Relaxed structures: ScTi2PtN

One point defect at a time was put into ScTi2PtN: Sc vacancy; Ti vacancy; Pt vacancy. The perfect cell has 30 atoms. Its lattice was held, and the atoms relaxed.

A neutral Sc vacancy in ScTi2PtN (I4/mcm), 30-atom cell, relaxed in r2SCAN:
{"group": "I422", "cell": {"a": 5.729, "c": 26.397}, "sites": [["N", "4e", 0, 0, 0.0834], ["N", "4e", 0, 0, 0.2504], ["N", "4e", 0, 0, 0.4181], ["Pt", "4c", 0, 0.5, 0], ["Pt", "8f", 0, 0.5, 0.1652], ["Sc", "2b", 0, 0, 0.5], ["Sc", "4e", 0, 0, 0.1662], ["Sc", "4e", 0, 0, 0.3354], ["Ti", "8j", 0.1857, 0.3143, 0.75], ["Ti", "16k", 0.1857, 0.3049, 0.0794]]}

A neutral Sc vacancy in ScTi2PtN (I4/mcm), 30-atom cell, relaxed in PBEsol:
{"group": "I422", "cell": {"a": 5.68, "c": 26.294}, "sites": [["N", "4e", 0, 0, 0.083], ["N", "4e", 0, 0, 0.2505], ["N", "4e", 0, 0, 0.4181], ["Pt", "4c", 0, 0.5, 0], ["Pt", "8f", 0, 0.5, 0.1651], ["Sc", "2b", 0, 0, 0.5], ["Sc", "4e", 0, 0, 0.1663], ["Sc", "4e", 0, 0, 0.3352], ["Ti", "8j", 0.1865, 0.3135, 0.75], ["Ti", "16k", 0.1867, 0.3043, 0.0795]]}

A neutral Ti vacancy in ScTi2PtN (I4/mcm), 30-atom cell, relaxed in r2SCAN:
{"group": "Fmm2", "cell": {"a": 8.101, "b": 26.397, "c": 8.101}, "sites": [["N", "8d", 0.2395, 0, 0.7566], ["N", "16e", 0.2485, 0.1659, 0.2503], ["Pt", "8c", 0, 0.0832, 0.5083], ["Pt", "8c", 0, 0.0876, 0.9809], ["Pt", "8c", 0, 0.2498, 0.0007], ["Sc", "8b", 0.25, 0.25, 0.2481], ["Sc", "16e", 0.2224, 0.0799, 0.245], ["Ti", "4a", 0, 0, 0.8182], ["Ti", "8c", 0, 0.164, 0.6939], ["Ti", "8c", 0, 0.1681, 0.3131], ["Ti", "8d", 0.1884, 0, 0.5047], ["Ti", "16e", 0.1923, 0.1663, 0.9998]]}

A neutral Ti vacancy in ScTi2PtN (I4/mcm), 30-atom cell, relaxed in PBEsol:
{"group": "Fmm2", "cell": {"a": 8.032, "b": 26.294, "c": 8.032}, "sites": [["N", "8d", 0.2416, 0, 0.7554], ["N", "16e", 0.2484, 0.1658, 0.2505], ["Pt", "8c", 0, 0.0832, 0.5097], ["Pt", "8c", 0, 0.0871, 0.9794], ["Pt", "8c", 0, 0.2498, 0.001], ["Sc", "8b", 0.25, 0.25, 0.2488], ["Sc", "16e", 0.2224, 0.0801, 0.2449], ["Ti", "4a", 0, 0, 0.8166], ["Ti", "8c", 0, 0.1642, 0.695], ["Ti", "8c", 0, 0.1681, 0.3127], ["Ti", "8d", 0.1902, 0, 0.5045], ["Ti", "16e", 0.1929, 0.1663, 0.0001]]}

A neutral Pt vacancy in ScTi2PtN (I4/mcm), 30-atom cell, relaxed in r2SCAN:
{"group": "I-42m", "cell": {"a": 5.729, "c": 26.397}, "sites": [["N", "4d", 0, 0.5, 0.25], ["N", "8h", 0, 0.5, 0.0829], ["Pt", "2b", 0, 0, 0.5], ["Pt", "4e", 0, 0, 0.1679], ["Pt", "4e", 0, 0, 0.332], ["Sc", "4c", 0, 0.5, 0], ["Sc", "8h", 0, 0.5, 0.1665], ["Ti", "8i", 0.1797, 0.1797, 0.0836], ["Ti", "8i", 0.1839, 0.1839, 0.4159], ["Ti", "8i", 0.1895, 0.1895, 0.75]]}

A neutral Pt vacancy in ScTi2PtN (I4/mcm), 30-atom cell, relaxed in PBEsol:
{"group": "I-42m", "cell": {"a": 5.68, "c": 26.294}, "sites": [["N", "4d", 0, 0.5, 0.25], ["N", "8h", 0, 0.5, 0.083], ["Pt", "2b", 0, 0, 0.5], ["Pt", "4e", 0, 0, 0.1675], ["Pt", "4e", 0, 0, 0.332], ["Sc", "4c", 0, 0.5, 0], ["Sc", "8h", 0, 0.5, 0.1666], ["Ti", "8i", 0.1817, 0.1817, 0.0836], ["Ti", "8i", 0.1841, 0.1841, 0.4158], ["Ti", "8i", 0.19, 0.19, 0.7501]]}
